Relaxed structures from a DFT study of the C54 TiSi2(001) / Si-terminated fluorite NiSi2(111) junction

They can include metastable forms and reference structures, such as a clean host or a free molecule. Learned potentials proposed many of the starting structures, and made any amorphous part.

The stack (Ni48Si166Ti35), relaxed in r2SCAN under constraints:
249
Lattice="12.8821 0 0 6.4289 11.1864 0 0 0 36" pbc="T T F"
Ti 6.441 0 6.5
Si 9.231 0.539 6.5
Si 11.93 1.059 6.5
Ti 1.839 1.598 6.5
Si 4.629 2.137 6.5
Si 7.328 2.658 6.5
Ti 10.118 3.196 6.5
Si 12.909 3.735 6.5
Si 2.725 4.256 6.5
Ti 5.516 4.794 6.5
Si 8.306 5.333 6.5
Si 11.005 5.854 6.5
Ti 13.795 6.392 6.5
Si 16.586 6.931 6.5
Si 6.402 7.452 6.5
Ti 9.193 7.99 6.5
Si 11.983 8.529 6.5
Si 14.682 9.05 6.5
Ti 17.472 9.588 6.5
Si 7.381 10.127 6.5
Si 10.08 10.648 6.5
Ti 0 0 8.618
Si 2.79 0.539 8.618
Si 5.489 1.059 8.618
Ti 8.28 1.598 8.618
Si 11.07 2.137 8.618
Si 13.769 2.658 8.618
Ti 3.677 3.196 8.618
Si 6.468 3.735 8.618
Si 9.166 4.256 8.618
Ti 11.957 4.794 8.618
Si 14.747 5.333 8.618
Si 4.564 5.854 8.618
Ti 7.354 6.392 8.618
Si 10.145 6.931 8.618
Si 12.844 7.452 8.618
Ti 15.634 7.99 8.618
Si 5.542 8.529 8.618
Si 8.241 9.05 8.618
Ti 11.031 9.588 8.618
Si 13.822 10.127 8.618
Si 16.521 10.648 8.618
Si 7.803 0.25 10.735
Si 3.187 1.856 10.737
Ti 5.977 2.404 10.722
Si 8.791 2.922 10.736
Ti 14.26 4.002 10.731
Si 4.17 4.541 10.735
Si 6.876 5.046 10.727
Ti 9.664 5.578 10.742
Si 15.116 6.668 10.743
Ti 5.054 7.196 10.745
Ti 13.334 8.793 10.733
Si 16.143 9.338 10.748
Si 11.539 10.913 10.748
Ti 10.595 0.791 10.76
Si 13.365 1.355 10.752
Si 11.468 3.46 10.78
Si 12.428 6.153 10.772
Si 7.873 7.724 10.759
Si 10.546 8.22 10.769
Si 5.92 9.857 10.778
Ti 8.735 10.381 10.76
Ti 4.127 0.784 12.842
Si 6.893 1.304 12.783
Si 2.338 2.912 12.834
Si 5.031 3.497 12.835
Ti 7.817 3.965 12.827
Si 13.316 5.091 12.825
Ti 16.089 5.608 12.832
Si 5.997 6.065 12.841
Si 1.344 0.313 12.857
Si 9.656 1.879 12.865
Ti 12.414 2.373 12.928
Si 10.598 4.547 12.906
Si 8.736 6.606 12.871
Si 14.299 7.774 12.859
Si 16.985 8.287 12.872
Ti 6.908 8.783 12.888
Si 9.663 9.282 12.877
Si 12.367 9.833 12.853
Ti 15.159 10.391 12.88
Si 17.972 10.933 12.938
Ti 11.504 7.198 12.975
Ti 6.306 0.085 14.923
Si 9.007 0.652 14.884
Si 4.499 2.234 14.887
Si 7.3 2.565 14.87
Si 2.742 4.215 14.9
Si 8.192 5.329 14.896
Si 16.745 6.906 14.889
Si 6.367 7.356 14.891
Si 7.461 10.209 14.899
Si 10.189 10.492 14.934
Ti 1.844 1.658 15.039
Si 12.955 3.831 14.952
Ti 13.929 6.424 14.959
Ti 9.118 7.91 15.009
Si 14.491 9.124 14.989
Ti 10.091 3.175 15.053
Ti 5.51 4.786 15.081
Si 11.318 5.665 15.07
Ti 17.52 9.562 15.073
Si 12.018 1.037 15.27
Si 11.916 8.575 15.429
Si 9.72 5.047 16.848
Si 16.054 8.29 16.772
Ni 8.776 10.507 16.761
Si 3.576 1.22 16.937
Si 9.906 1.133 16.993
Si 6.465 10.313 17.03
Si 13.084 2.931 17.145
Si 6.623 2.969 17.071
Si 3.382 4.779 17.084
Si 6.595 6.67 17.091
Si 12.892 6.601 17.205
Si 9.887 8.567 17.233
Si 13.096 10.307 17.165
Ni 8.845 2.998 17.849
Ni 15.276 10.352 17.837
Ni 5.602 1.039 17.904
Ni 12.021 1.039 17.889
Ni 5.54 4.798 17.894
Ni 15.098 6.593 17.917
Ni 5.404 8.526 17.893
Ni 2.341 2.855 17.967
Ni 11.871 4.749 18.046
Ni 8.717 6.767 17.96
Ni 11.971 8.528 18.003
Si 1.354 0.875 18.504
Si 7.763 1.075 18.596
Si 4.398 6.645 18.647
Si 7.615 8.634 18.647
Si 10.768 10.434 18.567
Si 4.488 2.914 18.668
Si 10.929 2.865 18.739
Si 14.08 4.712 18.67
Si 7.71 4.819 18.651
Si 10.859 6.644 18.746
Si 14.137 8.509 18.677
Si 17.338 10.398 18.734
Si 8.679 10.35 20.099
Si 15.209 10.371 20.146
Si 5.545 1.046 20.187
Si 11.985 1.036 20.196
Si 2.306 2.888 20.219
Si 8.771 2.923 20.155
Si 5.533 4.788 20.175
Si 15.163 6.626 20.2
Si 8.72 6.653 20.235
Si 5.468 8.495 20.184
Si 11.929 4.75 20.267
Si 11.963 8.509 20.265
Ni 1.232 1.021 21.031
Ni 7.697 1.04 20.994
Ni 4.473 2.916 21.032
Ni 7.676 4.761 21.034
Ni 14.094 4.766 21.043
Ni 4.428 6.62 21.037
Ni 14.126 8.521 21.037
Ni 10.833 10.374 20.983
Ni 10.888 2.876 21.084
Ni 10.885 6.64 21.079
Ni 7.624 8.497 21.054
Ni 17.321 10.374 21.073
Si 3.378 1.051 21.835
Si 6.613 2.899 21.832
Si 13.046 2.885 21.842
Si 3.372 4.757 21.837
Si 9.817 4.762 21.846
Si 6.579 6.618 21.844
Si 13.044 6.644 21.837
Si 9.791 8.508 21.843
Si 16.262 8.498 21.846
Si 13.013 10.377 21.812
Si 9.816 1.031 21.867
Si 6.587 10.365 21.862
Si 1.232 1.035 23.363
Si 7.674 1.035 23.363
Si 4.451 2.899 23.363
Si 10.892 2.899 23.363
Si 7.67 4.764 23.363
Si 14.111 4.764 23.363
Si 4.447 6.628 23.363
Si 10.888 6.628 23.363
Si 7.665 8.493 23.363
Si 14.107 8.493 23.363
Si 10.884 10.357 23.363
Si 17.325 10.357 23.363
Ni 3.382 1.034 24.185
Ni 9.823 1.034 24.185
Ni 6.6 2.898 24.185
Ni 13.041 2.898 24.185
Ni 3.378 4.763 24.185
Ni 9.819 4.763 24.185
Ni 6.596 6.627 24.185
Ni 13.037 6.627 24.185
Ni 9.815 8.492 24.185
Ni 16.256 8.492 24.185
Ni 6.592 10.356 24.185
Ni 13.033 10.356 24.185
Si 5.531 1.033 25.007
Si 11.972 1.033 25.007
Si 2.308 2.898 25.007
Si 8.75 2.898 25.007
Si 5.527 4.762 25.007
Si 11.968 4.762 25.007
Si 8.745 6.626 25.007
Si 15.187 6.626 25.007
Si 5.523 8.491 25.007
Si 11.964 8.491 25.007
Si 8.741 10.355 25.007
Si 15.182 10.355 25.007
Si 3.385 1.033 26.526
Si 9.826 1.033 26.526
Si 6.603 2.897 26.526
Si 13.044 2.897 26.526
Si 3.38 4.762 26.526
Si 9.822 4.762 26.526
Si 6.599 6.626 26.526
Si 13.04 6.626 26.526
Si 9.817 8.491 26.526
Si 16.259 8.491 26.526
Si 6.595 10.355 26.526
Si 13.036 10.355 26.526
Ni 5.534 1.032 27.348
Ni 11.975 1.032 27.348
Ni 2.311 2.897 27.348
Ni 8.752 2.897 27.348
Ni 5.53 4.761 27.348
Ni 11.971 4.761 27.348
Ni 8.748 6.625 27.348
Ni 15.189 6.625 27.348
Ni 5.526 8.49 27.348
Ni 11.967 8.49 27.348
Ni 8.744 10.354 27.348
Ni 15.185 10.354 27.348
Si 1.242 1.031 28.17
Si 7.683 1.031 28.17
Si 4.46 2.896 28.17
Si 10.902 2.896 28.17
Si 7.679 4.76 28.17
Si 14.12 4.76 28.17
Si 4.456 6.624 28.17
Si 10.897 6.624 28.17
Si 7.675 8.489 28.17
Si 14.116 8.489 28.17
Si 10.893 10.353 28.17
Si 17.334 10.353 28.17

The stack (Ni47Si164Ti35), relaxed in r2SCAN under constraints:
246
Lattice="12.8821 0 0 6.4289 11.1864 0 0 0 36" pbc="T T F"
Ti 6.441 0 6.5
Si 9.231 0.539 6.5
Si 11.93 1.059 6.5
Ti 1.839 1.598 6.5
Si 4.629 2.137 6.5
Si 7.328 2.658 6.5
Ti 10.118 3.196 6.5
Si 12.909 3.735 6.5
Si 2.725 4.256 6.5
Ti 5.516 4.794 6.5
Si 8.306 5.333 6.5
Si 11.005 5.854 6.5
Ti 13.795 6.392 6.5
Si 16.586 6.931 6.5
Si 6.402 7.452 6.5
Ti 9.193 7.99 6.5
Si 11.983 8.529 6.5
Si 14.682 9.05 6.5
Ti 17.472 9.588 6.5
Si 7.381 10.127 6.5
Si 10.08 10.648 6.5
Ti 0 0 8.618
Si 2.79 0.539 8.618
Si 5.489 1.059 8.618
Ti 8.28 1.598 8.618
Si 11.07 2.137 8.618
Si 13.769 2.658 8.618
Ti 3.677 3.196 8.618
Si 6.468 3.735 8.618
Si 9.166 4.256 8.618
Ti 11.957 4.794 8.618
Si 14.747 5.333 8.618
Si 4.564 5.854 8.618
Ti 7.354 6.392 8.618
Si 10.145 6.931 8.618
Si 12.844 7.452 8.618
Ti 15.634 7.99 8.618
Si 5.542 8.529 8.618
Si 8.241 9.05 8.618
Ti 11.031 9.588 8.618
Si 13.822 10.127 8.618
Si 16.521 10.648 8.618
Si 7.755 0.271 10.745
Si 3.203 1.834 10.746
Ti 6 2.382 10.745
Ti 14.263 3.997 10.748
Si 4.193 4.503 10.719
Si 6.904 5.031 10.733
Si 15.116 6.67 10.722
Ti 5.045 7.184 10.692
Si 7.841 7.733 10.746
Ti 13.323 8.797 10.727
Si 16.105 9.345 10.703
Si 5.928 9.863 10.744
Ti 10.585 0.806 10.754
Si 13.369 1.364 10.772
Si 8.791 2.938 10.759
Si 11.464 3.449 10.787
Ti 9.673 5.583 10.763
Si 12.432 6.161 10.771
Si 10.531 8.235 10.789
Ti 8.712 10.395 10.771
Si 11.533 10.913 10.782
Si 17.048 8.331 12.74
Si 2.378 2.892 12.839
Si 5.025 3.442 12.84
Ti 3.247 5.599 12.759
Si 5.984 6.078 12.755
Si 8.671 6.649 12.844
Si 14.238 7.732 12.823
Ti 15.182 10.401 12.799
Si 1.334 0.342 12.917
Ti 4.163 0.797 12.916
Si 6.954 1.317 12.909
Si 9.637 1.895 12.863
Ti 7.788 3.968 12.889
Si 13.278 5.09 12.867
Ti 6.905 8.838 12.858
Si 9.676 9.344 12.889
Si 12.359 9.784 12.9
Si 18.032 10.947 12.869
Ti 12.397 2.403 12.959
Si 10.627 4.503 12.952
Ti 11.447 7.156 12.996
Si 16.64 7.015 14.746
Si 2.68 4.29 14.788
Si 6.376 7.314 14.815
Si 14.973 8.956 14.793
Si 9.07 0.617 14.885
Si 13.159 3.805 14.949
Ti 5.429 4.807 14.932
Si 8.141 5.426 14.934
Ti 17.568 9.498 14.936
Ti 13.986 6.416 14.96
Ti 9.012 7.996 15.037
Si 10.074 10.573 15.002
Ti 12.879 11.044 15.038
Ti 2.047 1.621 15.105
Si 4.921 2.055 15.055
Ti 10.066 3.151 15.147
Si 7.345 10.357 15.101
Si 11.635 0.977 15.18
Si 7.453 2.77 15.196
Si 10.622 5.732 15.214
Si 11.589 8.599 15.156
Si 13.442 8.716 16.589
Si 3.669 3.294 16.705
Si 6.705 8.723 16.795
Si 16.409 10.628 16.911
Si 6.779 1.323 17.026
Si 13.274 1.274 16.972
Si 13.226 5.011 16.979
Si 6.9 5.09 16.997
Si 16.457 6.877 17.03
Si 10.202 7.23 17.13
Ni 4.58 1.275 17.568
Ni 11.142 1.319 17.647
Ni 11.065 5.137 17.62
Ni 7.936 10.575 17.625
Ni 7.887 3.146 17.67
Ni 14.364 3.138 17.696
Ni 14.216 10.595 17.696
Ni 4.725 5.033 17.768
Ni 14.269 6.91 17.75
Ni 7.953 7.004 17.771
Ni 17.522 8.795 17.78
Si 8.995 1.31 18.415
Si 12.111 3.229 18.388
Si 8.968 5.024 18.421
Si 2.522 1.27 18.489
Si 5.727 3.123 18.473
Si 15.409 5.022 18.467
Si 5.778 6.942 18.493
Si 12.143 6.995 18.498
Si 9.048 8.848 18.543
Si 15.363 8.783 18.492
Si 12.05 10.564 18.459
Si 18.657 10.649 18.459
Si 11.118 8.823 19.835
Si 4.65 1.291 19.918
Si 11.125 1.346 19.946
Si 11.082 5.059 19.939
Si 7.916 3.17 19.958
Si 14.335 3.164 19.965
Si 4.686 5.038 20.024
Si 7.915 6.947 20.014
Si 14.314 6.91 20.023
Si 17.538 8.79 20.032
Si 7.91 10.637 19.964
Si 14.275 10.654 19.969
Ni 2.52 1.319 20.843
Ni 8.982 1.303 20.803
Ni 5.75 3.154 20.815
Ni 12.185 3.217 20.794
Ni 8.943 5.046 20.822
Ni 15.403 5.045 20.827
Ni 5.75 6.923 20.841
Ni 12.148 6.927 20.828
Ni 15.38 8.79 20.839
Ni 18.637 10.665 20.81
Ni 8.98 8.797 20.877
Ni 12.161 10.669 20.863
Si 6.835 1.319 21.642
Si 13.251 1.349 21.628
Si 3.594 3.179 21.63
Si 10.034 3.185 21.616
Si 6.807 5.039 21.626
Si 13.245 5.062 21.629
Si 10.017 6.908 21.646
Si 16.468 6.92 21.626
Si 6.816 8.791 21.643
Si 13.228 8.795 21.639
Si 16.476 10.647 21.625
Si 10.029 10.658 21.666
Si 2.517 1.326 23.152
Si 8.958 1.326 23.152
Si 5.736 3.19 23.152
Si 12.177 3.19 23.152
Si 8.954 5.055 23.152
Si 15.395 5.055 23.152
Si 5.732 6.919 23.152
Si 12.173 6.919 23.152
Si 8.95 8.783 23.152
Si 15.391 8.783 23.152
Si 12.169 10.648 23.152
Si 18.61 10.648 23.152
Ni 6.809 1.327 23.974
Ni 13.25 1.327 23.974
Ni 3.586 3.191 23.974
Ni 10.027 3.191 23.974
Ni 6.805 5.055 23.974
Ni 13.246 5.055 23.974
Ni 10.023 6.92 23.974
Ni 16.464 6.92 23.974
Ni 6.801 8.784 23.974
Ni 13.242 8.784 23.974
Ni 10.019 10.649 23.974
Ni 16.46 10.649 23.974
Si 4.66 1.327 24.797
Si 11.101 1.327 24.797
Si 7.878 3.192 24.797
Si 14.319 3.192 24.797
Si 4.656 5.056 24.797
Si 11.097 5.056 24.797
Si 7.874 6.921 24.797
Si 14.315 6.921 24.797
Si 11.093 8.785 24.797
Si 17.534 8.785 24.797
Si 7.87 10.649 24.797
Si 14.311 10.649 24.797
Si 6.806 1.328 26.316
Si 13.247 1.328 26.316
Si 3.584 3.192 26.316
Si 10.025 3.192 26.316
Si 6.802 5.056 26.316
Si 13.243 5.056 26.316
Si 10.021 6.921 26.316
Si 16.462 6.921 26.316
Si 6.798 8.785 26.316
Si 13.239 8.785 26.316
Si 10.017 10.65 26.316
Si 16.458 10.65 26.316
Ni 4.657 1.329 27.138
Ni 11.098 1.329 27.138
Ni 7.875 3.193 27.138
Ni 14.316 3.193 27.138
Ni 4.653 5.057 27.138
Ni 11.094 5.057 27.138
Ni 7.871 6.922 27.138
Ni 14.312 6.922 27.138
Ni 11.09 8.786 27.138
Ni 17.531 8.786 27.138
Ni 7.867 10.651 27.138
Ni 14.308 10.651 27.138
Si 2.508 1.329 27.96
Si 8.949 1.329 27.96
Si 5.726 3.194 27.96
Si 12.167 3.194 27.96
Si 8.945 5.058 27.96
Si 15.386 5.058 27.96
Si 5.722 6.923 27.96
Si 12.163 6.923 27.96
Si 8.941 8.787 27.96
Si 15.382 8.787 27.96
Si 12.159 10.651 27.96
Si 18.6 10.651 27.96

The stack (Ni48Si164Ti34), relaxed in r2SCAN under constraints:
246
Lattice="12.8821 0 0 6.4289 11.1864 0 0 0 36" pbc="T T F"
Ti 6.441 0 6.5
Si 9.231 0.539 6.5
Si 11.93 1.059 6.5
Ti 1.839 1.598 6.5
Si 4.629 2.137 6.5
Si 7.328 2.658 6.5
Ti 10.118 3.196 6.5
Si 12.909 3.735 6.5
Si 2.725 4.256 6.5
Ti 5.516 4.794 6.5
Si 8.306 5.333 6.5
Si 11.005 5.854 6.5
Ti 13.795 6.392 6.5
Si 16.586 6.931 6.5
Si 6.402 7.452 6.5
Ti 9.193 7.99 6.5
Si 11.983 8.529 6.5
Si 14.682 9.05 6.5
Ti 17.472 9.588 6.5
Si 7.381 10.127 6.5
Si 10.08 10.648 6.5
Ti 0 0 8.618
Si 2.79 0.539 8.618
Si 5.489 1.059 8.618
Ti 8.28 1.598 8.618
Si 11.07 2.137 8.618
Si 13.769 2.658 8.618
Ti 3.677 3.196 8.618
Si 6.468 3.735 8.618
Si 9.166 4.256 8.618
Ti 11.957 4.794 8.618
Si 14.747 5.333 8.618
Si 4.564 5.854 8.618
Ti 7.354 6.392 8.618
Si 10.145 6.931 8.618
Si 12.844 7.452 8.618
Ti 15.634 7.99 8.618
Si 5.542 8.529 8.618
Si 8.241 9.05 8.618
Ti 11.031 9.588 8.618
Si 13.822 10.127 8.618
Si 16.521 10.648 8.618
Si 7.787 0.29 10.745
Ti 5.967 2.425 10.746
Si 6.885 5.031 10.747
Ti 9.694 5.574 10.741
Ti 5.056 7.181 10.718
Si 7.854 7.726 10.722
Si 10.564 8.213 10.74
Ti 13.324 8.801 10.716
Si 16.084 9.354 10.726
Si 5.951 9.85 10.745
Ti 8.711 10.385 10.741
Ti 10.583 0.806 10.755
Si 13.379 1.344 10.775
Si 3.173 1.84 10.756
Si 8.798 2.915 10.785
Si 11.477 3.426 10.754
Ti 14.244 3.998 10.801
Si 4.151 4.537 10.756
Si 12.47 6.154 10.77
Si 15.106 6.661 10.767
Si 11.506 10.918 10.771
Si 6.745 1.242 12.791
Si 5.981 6.054 12.829
Si 8.588 6.601 12.809
Si 14.3 7.834 12.826
Si 17.042 8.342 12.767
Ti 6.903 8.745 12.848
Si 9.653 9.248 12.786
Ti 15.207 10.486 12.838
Si 1.354 0.306 12.865
Ti 4.128 0.8 12.937
Si 9.894 2.048 12.869
Si 2.443 2.886 12.887
Si 4.974 3.477 12.89
Ti 7.788 3.946 12.899
Si 10.662 4.444 12.926
Ti 16.014 5.552 12.879
Ti 11.447 7.148 12.912
Si 12.354 9.773 12.864
Si 17.955 10.886 12.859
Ti 12.525 2.444 12.961
Si 13.144 5.115 12.963
Si 8.286 1.616 14.494
Si 9.456 5.379 14.727
Si 16.607 7.061 14.754
Si 14.304 4.08 14.885
Si 6.377 7.242 14.922
Ti 9.005 7.993 14.934
Si 14.946 9.148 14.859
Si 10.092 10.448 14.861
Si 11.948 0.857 15.031
Ti 5.242 4.864 14.997
Ti 13.969 6.683 14.999
Ti 17.657 9.433 15
Si 7.346 10.238 14.979
Ti 12.841 11.043 14.994
Ti 1.934 1.509 15.102
Si 4.832 2.16 15.085
Si 11.668 8.521 15.057
Si 7.733 3.775 15.474
Si 13.321 8.864 16.723
Si 6.784 1.58 16.849
Si 3.65 3.372 16.773
Si 9.998 3.468 16.814
Si 16.427 10.757 16.818
Si 13.221 5.206 16.928
Si 6.742 5.441 16.924
Si 10.089 6.974 16.946
Si 6.754 8.953 16.907
Si 13.179 1.466 17.047
Si 16.436 7.081 17.056
Si 9.97 10.827 17.143
Ni 14.369 3.309 17.617
Ni 11.01 1.517 17.653
Ni 14.243 10.817 17.668
Ni 4.662 1.517 17.811
Ni 7.832 3.408 17.751
Ni 4.635 5.208 17.786
Ni 11.121 5.19 17.839
Ni 14.281 7.083 17.809
Ni 7.904 7.151 17.795
Ni 11.109 8.914 17.817
Ni 17.511 8.957 17.835
Ni 7.814 10.855 17.897
Si 8.903 1.509 18.442
Si 12.183 3.328 18.464
Si 8.957 5.241 18.53
Si 15.351 5.199 18.496
Si 15.341 8.979 18.521
Si 12.148 10.817 18.528
Si 18.53 10.841 18.537
Si 2.521 1.518 18.575
Si 5.703 3.372 18.565
Si 5.719 7.109 18.563
Si 12.15 7.074 18.578
Si 8.941 8.982 18.553
Si 11.056 1.514 19.99
Si 7.853 3.374 20.045
Si 14.325 3.355 19.993
Si 14.276 10.829 19.988
Si 4.665 1.512 20.082
Si 4.633 5.222 20.061
Si 11.094 5.228 20.093
Si 7.872 7.114 20.074
Si 14.288 7.109 20.073
Si 11.086 8.95 20.072
Si 17.51 8.966 20.091
Si 7.84 10.842 20.125
Ni 2.509 1.521 20.922
Ni 8.925 1.501 20.854
Ni 12.181 3.346 20.859
Ni 5.717 3.377 20.922
Ni 8.93 5.23 20.895
Ni 15.358 5.229 20.877
Ni 5.709 7.092 20.907
Ni 12.144 7.096 20.938
Ni 8.934 8.977 20.923
Ni 15.356 8.981 20.898
Ni 12.144 10.825 20.905
Ni 18.559 10.852 20.903
Si 6.789 1.505 21.703
Si 13.23 1.507 21.712
Si 3.563 3.383 21.718
Si 10.015 3.358 21.679
Si 6.786 5.237 21.713
Si 13.219 5.224 21.705
Si 9.993 7.1 21.708
Si 16.429 7.101 21.687
Si 6.768 8.974 21.699
Si 13.214 8.966 21.712
Si 10.001 10.837 21.714
Si 16.42 10.841 21.708
Si 2.486 1.51 23.224
Si 8.928 1.51 23.224
Si 5.705 3.375 23.224
Si 12.146 3.375 23.224
Si 8.923 5.239 23.224
Si 15.365 5.239 23.224
Si 5.701 7.104 23.224
Si 12.142 7.104 23.224
Si 8.919 8.968 23.224
Si 15.361 8.968 23.224
Si 12.138 10.832 23.224
Si 18.579 10.832 23.224
Ni 6.778 1.511 24.046
Ni 13.219 1.511 24.046
Ni 3.556 3.376 24.046
Ni 9.997 3.376 24.046
Ni 6.774 5.24 24.046
Ni 13.215 5.24 24.046
Ni 9.993 7.104 24.046
Ni 16.434 7.104 24.046
Ni 6.77 8.969 24.046
Ni 13.211 8.969 24.046
Ni 9.989 10.833 24.046
Ni 16.43 10.833 24.046
Si 4.629 1.512 24.868
Si 11.07 1.512 24.868
Si 7.848 3.377 24.868
Si 14.289 3.377 24.868
Si 4.625 5.241 24.868
Si 11.066 5.241 24.868
Si 7.843 7.105 24.868
Si 14.285 7.105 24.868
Si 11.062 8.97 24.868
Si 17.503 8.97 24.868
Si 7.839 10.834 24.868
Si 14.281 10.834 24.868
Si 6.776 1.512 26.387
Si 13.217 1.512 26.387
Si 3.553 3.377 26.387
Si 9.994 3.377 26.387
Si 6.771 5.241 26.387
Si 13.213 5.241 26.387
Si 9.99 7.106 26.387
Si 16.431 7.106 26.387
Si 6.767 8.97 26.387
Si 13.208 8.97 26.387
Si 9.986 10.834 26.387
Si 16.427 10.834 26.387
Ni 4.626 1.513 27.209
Ni 11.067 1.513 27.209
Ni 7.845 3.378 27.209
Ni 14.286 3.378 27.209
Ni 4.622 5.242 27.209
Ni 11.063 5.242 27.209
Ni 7.841 7.106 27.209
Ni 14.282 7.106 27.209
Ni 11.059 8.971 27.209
Ni 17.5 8.971 27.209
Ni 7.837 10.835 27.209
Ni 14.278 10.835 27.209
Si 2.477 1.514 28.031
Si 8.918 1.514 28.031
Si 5.696 3.378 28.031
Si 12.137 3.378 28.031
Si 8.914 5.243 28.031
Si 15.355 5.243 28.031
Si 5.691 7.107 28.031
Si 12.133 7.107 28.031
Si 8.91 8.972 28.031
Si 15.351 8.972 28.031
Si 12.128 10.836 28.031
Si 18.57 10.836 28.031
